Relaxed structures from a DFT study of these cases:
- the etch step (*Si)2(*SiH)CH + H2O2(g) → (*Si)2CH(OH) + *SiH(OH) (H2O2 breaking the C-Si dimer bond; C in place of the reacting Si atom) on Si(100)-(2×1), with one H on each dimer atom
- the etch step H2O2(g) → H2O (near the surface, with no covalent bond to it) + O (on its neighbour Si), with the surface's Si-Si parted (the first reaction of H2O2 near the C-Si dimer bond of (*Si)2(*SiH)CH; C in place of the reacting Si atom) on Si(100)-(2×1), with one H on each dimer atom

They can include metastable forms and reference structures, such as a clean host or a free molecule. Learned potentials proposed many of the starting structures, and made any amorphous part.

A slab (CH24Si55), relaxed in r2SCAN+rVV10 with the first 32 atoms held:
80
Lattice="10.8715 0 0 0 10.8715 0 0 0 22.5" pbc="T T F"
H 0.806 0.806 6.005
H 6.239 0.804 6
H 1.912 1.912 6.005
H 7.35 1.914 6
H 3.524 3.524 6.005
H 8.957 3.522 6
H 4.63 4.63 6.005
H 10.068 4.632 6
H 0.804 6.239 6
H 6.242 6.242 6.005
H 7.348 7.348 6.005
H 1.914 7.35 6
H 3.522 8.957 6
H 8.959 8.959 6.005
H 4.632 10.068 6
H 10.066 10.066 6.005
Si 0 0 6.928
Si 5.436 0 6.928
Si 2.718 2.718 6.928
Si 8.154 2.718 6.928
Si 0 5.436 6.928
Si 5.436 5.436 6.928
Si 2.718 8.154 6.928
Si 8.154 8.154 6.928
Si 4.077 1.359 8.287
Si 9.513 1.359 8.287
Si 1.359 4.077 8.287
Si 6.795 4.077 8.287
Si 4.077 6.795 8.287
Si 9.513 6.795 8.287
Si 1.359 9.513 8.287
Si 6.795 9.513 8.287
Si 8.134 0.02 9.646
Si 5.475 2.679 9.626
Si 10.834 2.748 9.645
Si 2.69 5.464 9.636
Si 0.012 8.142 9.642
Si 5.406 8.191 9.645
Si 8.192 5.409 9.654
Si 2.745 10.833 9.654
Si 1.334 1.344 10.895
Si 4.09 4.063 10.866
Si 6.81 6.819 10.895
Si 9.507 9.518 10.937
Si 6.801 1.352 11.087
Si 9.527 4.081 11.128
Si 1.346 6.808 11.07
Si 4.073 9.498 11.128
Si 2.717 2.704 12.156
Si 5.45 5.436 12.156
Si 10.87 0.007 12.251
Si 8.147 8.155 12.251
Si 5.437 0.02 12.507
Si 8.134 2.717 12.507
Si 0.055 5.446 12.521
Si 2.707 8.099 12.521
Si 3.978 1.489 13.707
Si 1.67 4.101 13.701
Si 6.665 4.175 13.707
Si 4.053 6.484 13.701
Si 9.438 6.87 13.741
Si 1.284 9.588 13.741
Si 9.622 1.327 13.75
Si 6.826 9.404 13.75
C 3.248 4.905 14.542
Si 4.64 3.514 14.769
Si 2.219 0.532 14.933
Si 0.602 2.316 14.924
Si 7.622 5.935 14.933
Si 5.838 7.551 14.924
Si 10.352 8.674 14.956
Si 8.65 10.376 14.956
H 2.974 5.18 15.569
H 4.81 3.344 16.242
H 2.619 0.175 16.326
H 0.219 2.67 16.325
H 7.978 5.534 16.327
H 5.484 7.934 16.325
H 10.727 8.299 16.353
H 8.281 10.744 16.356

A slab (CH24Si55), relaxed in r2SCAN+rVV10 with the first 32 atoms held:
80
Lattice="10.8715 0 0 0 10.8715 0 0 0 25" pbc="T T F"
H 0.806 0.806 6.005
H 6.239 0.804 6
H 1.912 1.912 6.005
H 7.35 1.914 6
H 3.524 3.524 6.005
H 8.957 3.522 6
H 4.63 4.63 6.005
H 10.068 4.632 6
H 0.804 6.239 6
H 6.242 6.242 6.005
H 7.348 7.348 6.005
H 1.914 7.35 6
H 3.522 8.957 6
H 8.959 8.959 6.005
H 4.632 10.068 6
H 10.066 10.066 6.005
Si 0 0 6.928
Si 5.436 0 6.928
Si 2.718 2.718 6.928
Si 8.154 2.718 6.928
Si 0 5.436 6.928
Si 5.436 5.436 6.928
Si 2.718 8.154 6.928
Si 8.154 8.154 6.928
Si 4.077 1.359 8.287
Si 9.513 1.359 8.287
Si 1.359 4.077 8.287
Si 6.795 4.077 8.287
Si 4.077 6.795 8.287
Si 9.513 6.795 8.287
Si 1.359 9.513 8.287
Si 6.795 9.513 8.287
Si 8.133 0.02 9.646
Si 5.475 2.679 9.626
Si 10.834 2.748 9.645
Si 2.69 5.464 9.636
Si 0.012 8.142 9.642
Si 5.406 8.191 9.645
Si 8.192 5.409 9.654
Si 2.745 10.833 9.654
Si 1.334 1.344 10.895
Si 4.09 4.063 10.866
Si 6.81 6.819 10.895
Si 9.507 9.518 10.937
Si 6.801 1.352 11.087
Si 9.527 4.081 11.128
Si 1.346 6.808 11.07
Si 4.073 9.498 11.128
Si 2.717 2.704 12.156
Si 5.45 5.436 12.156
Si 10.87 0.007 12.251
Si 8.147 8.155 12.251
Si 5.437 0.02 12.507
Si 8.134 2.717 12.507
Si 0.055 5.446 12.521
Si 2.707 8.099 12.521
Si 3.978 1.489 13.707
Si 1.67 4.101 13.701
Si 6.665 4.175 13.707
Si 4.053 6.484 13.701
Si 9.438 6.87 13.741
Si 1.284 9.588 13.741
Si 9.621 1.328 13.75
Si 6.826 9.404 13.75
C 3.248 4.906 14.542
Si 4.64 3.514 14.769
Si 2.219 0.532 14.933
Si 0.602 2.316 14.924
Si 7.622 5.935 14.933
Si 5.838 7.551 14.924
Si 10.351 8.674 14.956
Si 8.649 10.376 14.956
H 2.973 5.18 15.57
H 4.81 3.344 16.242
H 2.619 0.175 16.327
H 0.219 2.67 16.325
H 7.978 5.534 16.327
H 5.484 7.934 16.325
H 10.726 8.299 16.353
H 8.281 10.744 16.356

A slab (CH26O2Si55), relaxed in r2SCAN+rVV10 with the first 32 atoms held:
84
Lattice="10.8715 0 0 0 10.8715 0 0 0 25" pbc="T T F"
H 0.806 0.806 6.005
H 6.239 0.804 6
H 1.912 1.912 6.005
H 7.35 1.914 6
H 3.524 3.524 6.005
H 8.957 3.522 6
H 4.63 4.63 6.005
H 10.068 4.632 6
H 0.804 6.239 6
H 6.242 6.242 6.005
H 7.348 7.348 6.005
H 1.914 7.35 6
H 3.522 8.957 6
H 8.959 8.959 6.005
H 4.632 10.068 6
H 10.066 10.066 6.005
Si 0 0 6.928
Si 5.436 0 6.928
Si 2.718 2.718 6.928
Si 8.154 2.718 6.928
Si 0 5.436 6.928
Si 5.436 5.436 6.928
Si 2.718 8.154 6.928
Si 8.154 8.154 6.928
Si 4.077 1.359 8.287
Si 9.513 1.359 8.287
Si 1.359 4.077 8.287
Si 6.795 4.077 8.287
Si 4.077 6.795 8.287
Si 9.513 6.795 8.287
Si 1.359 9.513 8.287
Si 6.795 9.513 8.287
Si 8.133 0.02 9.646
Si 5.473 2.68 9.626
Si 10.835 2.748 9.645
Si 2.691 5.463 9.637
Si 0.013 8.141 9.642
Si 5.406 8.191 9.645
Si 8.193 5.409 9.652
Si 2.745 10.833 9.653
Si 1.337 1.346 10.895
Si 4.09 4.063 10.871
Si 6.811 6.819 10.894
Si 9.507 9.517 10.936
Si 6.8 1.353 11.086
Si 9.53 4.085 11.126
Si 1.345 6.806 11.071
Si 4.07 9.496 11.127
Si 0 0.006 12.248
Si 2.712 2.707 12.162
Si 5.452 5.438 12.157
Si 8.147 8.156 12.253
Si 5.433 0.02 12.504
Si 8.133 2.723 12.501
Si 0.058 5.445 12.525
Si 2.708 8.093 12.522
Si 9.618 1.33 13.738
Si 3.98 1.49 13.705
Si 1.674 4.113 13.711
Si 6.667 4.175 13.707
Si 4.052 6.479 13.705
Si 9.437 6.867 13.743
Si 6.818 9.402 13.746
Si 1.288 9.587 13.74
C 3.259 4.9 14.54
Si 4.642 3.513 14.77
Si 2.222 0.531 14.931
Si 0.603 2.312 14.905
Si 7.621 5.936 14.934
Si 5.834 7.552 14.926
Si 10.337 8.694 14.939
Si 8.635 10.388 14.945
H 2.971 5.171 15.564
H 4.816 3.338 16.242
O 0.581 5.686 16.161
H 2.612 0.179 16.329
H 0.192 2.624 16.317
H 7.983 5.54 16.329
H 5.485 7.939 16.327
H 8.277 10.754 16.349
H 10.688 8.356 16.358
H 0.125 6.399 16.632
H 0.852 4.158 17.223
O 1.276 5.03 17.257

A slab (CH26O2Si55), relaxed in r2SCAN+rVV10 with the first 32 atoms held:
84
Lattice="10.8715 0 0 0 10.8715 0 0 0 25" pbc="T T F"
H 0.806 0.806 6.005
H 6.239 0.804 6
H 1.912 1.912 6.005
H 7.35 1.914 6
H 3.524 3.524 6.005
H 8.957 3.522 6
H 4.63 4.63 6.005
H 10.068 4.632 6
H 0.804 6.239 6
H 6.242 6.242 6.005
H 7.348 7.348 6.005
H 1.914 7.35 6
H 3.522 8.957 6
H 8.959 8.959 6.005
H 4.632 10.068 6
H 10.066 10.066 6.005
Si 0 0 6.928
Si 5.436 0 6.928
Si 2.718 2.718 6.928
Si 8.154 2.718 6.928
Si 0 5.436 6.928
Si 5.436 5.436 6.928
Si 2.718 8.154 6.928
Si 8.154 8.154 6.928
Si 4.077 1.359 8.287
Si 9.513 1.359 8.287
Si 1.359 4.077 8.287
Si 6.795 4.077 8.287
Si 4.077 6.795 8.287
Si 9.513 6.795 8.287
Si 1.359 9.513 8.287
Si 6.795 9.513 8.287
Si 8.133 0.022 9.646
Si 5.474 2.68 9.627
Si 10.834 2.747 9.645
Si 2.69 5.463 9.637
Si 0.012 8.142 9.642
Si 5.406 8.191 9.644
Si 8.192 5.408 9.653
Si 2.745 10.833 9.653
Si 1.334 1.344 10.895
Si 4.092 4.065 10.868
Si 6.808 6.818 10.893
Si 9.507 9.519 10.936
Si 6.804 1.356 11.087
Si 9.524 4.078 11.129
Si 1.345 6.806 11.07
Si 4.073 9.498 11.126
Si 2.717 2.704 12.156
Si 5.456 5.434 12.16
Si 8.148 8.153 12.247
Si 10.869 0.007 12.253
Si 5.438 0.022 12.504
Si 8.13 2.72 12.516
Si 0.053 5.443 12.519
Si 2.709 8.098 12.518
Si 3.978 1.485 13.705
Si 1.667 4.098 13.702
Si 6.67 4.179 13.72
Si 4.054 6.484 13.698
Si 9.433 6.864 13.737
Si 6.82 9.398 13.743
Si 1.289 9.588 13.738
Si 9.624 1.333 13.754
C 3.246 4.905 14.539
Si 4.638 3.516 14.751
Si 2.22 0.532 14.934
Si 0.602 2.315 14.932
Si 7.625 5.937 14.946
Si 5.839 7.55 14.924
Si 10.364 8.658 14.948
Si 8.661 10.353 14.931
H 2.973 5.18 15.568
O 7.739 2.593 16.218
H 4.77 3.337 16.236
H 2.627 0.171 16.325
H 0.223 2.667 16.333
H 7.986 5.552 16.339
H 5.479 7.945 16.32
H 8.296 10.698 16.347
H 7.892 1.66 16.437
H 10.727 8.294 16.35
H 6.297 3.248 17.232
O 7.223 3.09 17.48

A slab (CH26O2Si55), relaxed in r2SCAN+rVV10 with the first 32 atoms held:
84
Lattice="10.8715 0 0 0 10.8715 0 0 0 25" pbc="T T F"
H 0.806 0.806 6.005
H 6.239 0.804 6
H 1.912 1.912 6.005
H 7.35 1.914 6
H 3.524 3.524 6.005
H 8.957 3.522 6
H 4.63 4.63 6.005
H 10.068 4.632 6
H 0.804 6.239 6
H 6.242 6.242 6.005
H 7.348 7.348 6.005
H 1.914 7.35 6
H 3.522 8.957 6
H 8.959 8.959 6.005
H 4.632 10.068 6
H 10.066 10.066 6.005
Si 0 0 6.928
Si 5.436 0 6.928
Si 2.718 2.718 6.928
Si 8.154 2.718 6.928
Si 0 5.436 6.928
Si 5.436 5.436 6.928
Si 2.718 8.154 6.928
Si 8.154 8.154 6.928
Si 4.077 1.359 8.287
Si 9.513 1.359 8.287
Si 1.359 4.077 8.287
Si 6.795 4.077 8.287
Si 4.077 6.795 8.287
Si 9.513 6.795 8.287
Si 1.359 9.513 8.287
Si 6.795 9.513 8.287
Si 8.133 0.021 9.645
Si 5.474 2.68 9.626
Si 10.835 2.748 9.645
Si 2.691 5.463 9.637
Si 0.013 8.14 9.642
Si 5.406 8.191 9.645
Si 8.193 5.409 9.653
Si 2.744 10.834 9.653
Si 1.337 1.346 10.896
Si 4.09 4.062 10.87
Si 6.81 6.818 10.893
Si 9.508 9.519 10.936
Si 6.801 1.353 11.086
Si 9.529 4.083 11.127
Si 1.345 6.804 11.071
Si 4.07 9.497 11.126
Si 10.87 0.008 12.25
Si 2.711 2.71 12.162
Si 5.453 5.436 12.157
Si 8.144 8.159 12.249
Si 5.431 0.021 12.503
Si 8.136 2.719 12.504
Si 0.059 5.443 12.527
Si 2.708 8.094 12.52
Si 9.627 1.335 13.746
Si 3.976 1.488 13.705
Si 1.667 4.101 13.719
Si 6.669 4.174 13.708
Si 4.052 6.479 13.701
Si 9.434 6.868 13.736
Si 6.818 9.405 13.744
Si 1.29 9.591 13.739
C 3.257 4.898 14.539
Si 4.644 3.51 14.767
Si 2.216 0.535 14.934
Si 0.598 2.319 14.938
Si 7.622 5.936 14.934
Si 5.836 7.551 14.921
Si 10.334 8.697 14.931
Si 8.633 10.393 14.944
H 2.967 5.177 15.56
H 4.815 3.34 16.241
H 2.623 0.169 16.324
H 0.208 2.652 16.337
H 7.989 5.544 16.329
O 0.609 5.676 16.311
H 5.485 7.938 16.323
H 10.684 8.346 16.348
H 8.277 10.747 16.351
H 0.029 6.439 16.468
O 0.779 5.168 17.659
H 1.655 5.514 17.877

A slab (CH26O2Si55), relaxed in r2SCAN+rVV10 with the first 32 atoms held:
84
Lattice="10.8715 0 0 0 10.8715 0 0 0 25" pbc="T T F"
H 0.806 0.806 6.005
H 6.239 0.804 6
H 1.912 1.912 6.005
H 7.35 1.914 6
H 3.524 3.524 6.005
H 8.957 3.522 6
H 4.63 4.63 6.005
H 10.068 4.632 6
H 0.804 6.239 6
H 6.242 6.242 6.005
H 7.348 7.348 6.005
H 1.914 7.35 6
H 3.522 8.957 6
H 8.959 8.959 6.005
H 4.632 10.068 6
H 10.066 10.066 6.005
Si 0 0 6.928
Si 5.436 0 6.928
Si 2.718 2.718 6.928
Si 8.154 2.718 6.928
Si 0 5.436 6.928
Si 5.436 5.436 6.928
Si 2.718 8.154 6.928
Si 8.154 8.154 6.928
Si 4.077 1.359 8.287
Si 9.513 1.359 8.287
Si 1.359 4.077 8.287
Si 6.795 4.077 8.287
Si 4.077 6.795 8.287
Si 9.513 6.795 8.287
Si 1.359 9.513 8.287
Si 6.795 9.513 8.287
Si 8.134 0.02 9.646
Si 5.474 2.68 9.626
Si 10.835 2.748 9.645
Si 2.691 5.463 9.638
Si 0.013 8.14 9.643
Si 5.406 8.191 9.645
Si 8.193 5.409 9.652
Si 2.744 10.833 9.653
Si 1.337 1.346 10.895
Si 4.09 4.063 10.87
Si 6.811 6.819 10.893
Si 9.506 9.516 10.937
Si 6.8 1.352 11.085
Si 9.531 4.086 11.126
Si 1.345 6.805 11.072
Si 4.07 9.496 11.127
Si 10.87 0.007 12.247
Si 2.711 2.71 12.162
Si 5.452 5.439 12.156
Si 8.147 8.153 12.253
Si 5.432 0.019 12.504
Si 8.134 2.723 12.499
Si 0.059 5.444 12.528
Si 2.708 8.093 12.523
Si 9.62 1.333 13.739
Si 3.979 1.49 13.704
Si 1.672 4.109 13.719
Si 6.668 4.175 13.705
Si 4.053 6.477 13.706
Si 9.439 6.866 13.747
Si 6.817 9.401 13.744
Si 1.288 9.589 13.739
C 3.26 4.898 14.541
Si 4.644 3.512 14.768
Si 2.221 0.531 14.932
Si 0.601 2.312 14.915
Si 7.622 5.936 14.934
Si 5.834 7.551 14.927
Si 10.33 8.697 14.931
Si 8.632 10.394 14.941
H 2.978 5.187 15.561
H 4.821 3.336 16.24
O 0.546 5.582 16.168
H 2.614 0.173 16.328
H 0.202 2.642 16.323
H 7.983 5.532 16.328
H 5.485 7.937 16.329
H 8.278 10.754 16.347
H 10.668 8.383 16.362
H 0.146 5.023 16.849
H 1.032 7.254 16.874
O 1.46 6.383 16.959

A slab (CH26O2Si55), relaxed in r2SCAN+rVV10 with the first 32 atoms held:
84
Lattice="10.8715 0 0 0 10.8715 0 0 0 25" pbc="T T F"
H 0.806 0.806 6.005
H 6.239 0.804 6
H 1.912 1.912 6.005
H 7.35 1.914 6
H 3.524 3.524 6.005
H 8.957 3.522 6
H 4.63 4.63 6.005
H 10.068 4.632 6
H 0.804 6.239 6
H 6.242 6.242 6.005
H 7.348 7.348 6.005
H 1.914 7.35 6
H 3.522 8.957 6
H 8.959 8.959 6.005
H 4.632 10.068 6
H 10.066 10.066 6.005
Si 0 0 6.928
Si 5.436 0 6.928
Si 2.718 2.718 6.928
Si 8.154 2.718 6.928
Si 0 5.436 6.928
Si 5.436 5.436 6.928
Si 2.718 8.154 6.928
Si 8.154 8.154 6.928
Si 4.077 1.359 8.287
Si 9.513 1.359 8.287
Si 1.359 4.077 8.287
Si 6.795 4.077 8.287
Si 4.077 6.795 8.287
Si 9.513 6.795 8.287
Si 1.359 9.513 8.287
Si 6.795 9.513 8.287
Si 8.132 0.021 9.64
Si 5.475 2.678 9.632
Si 10.869 2.735 9.645
Si 2.688 5.465 9.641
Si 0.007 8.146 9.635
Si 5.42 8.155 9.643
Si 8.16 5.419 9.655
Si 2.733 10.87 9.654
Si 4.088 4.063 10.876
Si 9.504 9.521 10.932
Si 1.387 1.4 10.977
Si 6.757 6.766 10.973
Si 4.079 9.503 11.044
Si 6.808 1.347 11.085
Si 9.525 4.074 11.052
Si 1.336 6.816 11.061
Si 0.002 0.02 12.244
Si 8.136 8.149 12.244
Si 2.793 2.777 12.294
Si 5.381 5.358 12.288
Si 2.705 8.177 12.442
Si 5.434 10.831 12.448
Si 8.192 2.719 12.455
Si 10.857 5.445 12.453
Si 9.631 1.327 13.744
Si 4.056 1.396 13.721
Si 6.747 4.093 13.728
Si 1.548 4.182 13.72
Si 3.967 6.609 13.693
Si 9.418 6.864 13.727
Si 6.828 9.398 13.74
Si 1.286 9.608 13.725
C 2.582 5.575 14.671
Si 2.227 0.538 14.937
Si 0.592 2.325 14.94
Si 7.613 5.923 14.935
H 1.801 6.332 14.859
Si 5.827 7.559 14.922
Si 10.36 8.664 14.927
Si 8.657 10.368 14.942
Si 5.562 2.577 15.095
H 6.567 1.588 15.577
O 3.017 5.077 15.958
H 2.587 0.161 16.336
H 0.196 2.642 16.344
H 4.165 3.863 16.274
H 7.98 5.575 16.34
H 5.496 7.942 16.33
H 10.743 8.284 16.321
O 4.884 3.22 16.438
H 8.308 10.713 16.35
H 3.295 5.829 16.494

A slab (CH26O2Si55), relaxed in r2SCAN+rVV10 with the first 32 atoms held:
84
Lattice="10.8715 0 0 0 10.8715 0 0 0 25" pbc="T T F"
H 0.806 0.806 6.005
H 6.239 0.804 6
H 1.912 1.912 6.005
H 7.35 1.914 6
H 3.524 3.524 6.005
H 8.957 3.522 6
H 4.63 4.63 6.005
H 10.068 4.632 6
H 0.804 6.239 6
H 6.242 6.242 6.005
H 7.348 7.348 6.005
H 1.914 7.35 6
H 3.522 8.957 6
H 8.959 8.959 6.005
H 4.632 10.068 6
H 10.066 10.066 6.005
Si 0 0 6.928
Si 5.436 0 6.928
Si 2.718 2.718 6.928
Si 8.154 2.718 6.928
Si 0 5.436 6.928
Si 5.436 5.436 6.928
Si 2.718 8.154 6.928
Si 8.154 8.154 6.928
Si 4.077 1.359 8.287
Si 9.513 1.359 8.287
Si 1.359 4.077 8.287
Si 6.795 4.077 8.287
Si 4.077 6.795 8.287
Si 9.513 6.795 8.287
Si 1.359 9.513 8.287
Si 6.795 9.513 8.287
Si 8.133 0.019 9.641
Si 5.477 2.676 9.629
Si 10.867 2.736 9.645
Si 2.686 5.467 9.641
Si 0.008 8.146 9.636
Si 5.417 8.16 9.646
Si 8.163 5.418 9.653
Si 2.736 10.863 9.655
Si 4.091 4.064 10.868
Si 9.505 9.52 10.934
Si 1.383 1.391 10.968
Si 6.766 6.773 10.963
Si 6.806 1.347 11.083
Si 9.53 4.081 11.058
Si 1.335 6.816 11.065
Si 4.071 9.497 11.062
Si 0.002 0.017 12.247
Si 8.136 8.151 12.249
Si 2.785 2.775 12.272
Si 5.388 5.368 12.264
Si 8.196 2.716 12.449
Si 10.858 5.454 12.465
Si 2.696 8.163 12.464
Si 5.434 10.836 12.455
Si 9.625 1.325 13.743
Si 4.035 1.399 13.717
Si 6.756 4.108 13.704
Si 1.553 4.177 13.7
Si 3.969 6.583 13.688
Si 9.424 6.874 13.735
Si 6.825 9.4 13.743
Si 1.278 9.603 13.732
C 2.704 5.432 14.663
Si 2.211 0.539 14.939
Si 0.586 2.331 14.923
Si 7.611 5.934 14.927
Si 5.817 7.558 14.909
Si 10.36 8.664 14.943
Si 8.656 10.367 14.941
Si 5.526 2.623 15.05
H 3.291 4.818 15.359
O 1.778 6.272 15.399
H 6.514 1.662 15.634
H 2.246 6.663 16.146
H 2.583 0.17 16.338
H 0.198 2.657 16.329
O 4.701 3.36 16.297
H 7.961 5.562 16.334
H 5.489 7.937 16.321
H 10.721 8.309 16.347
H 8.296 10.729 16.345
H 5.243 3.696 17.016
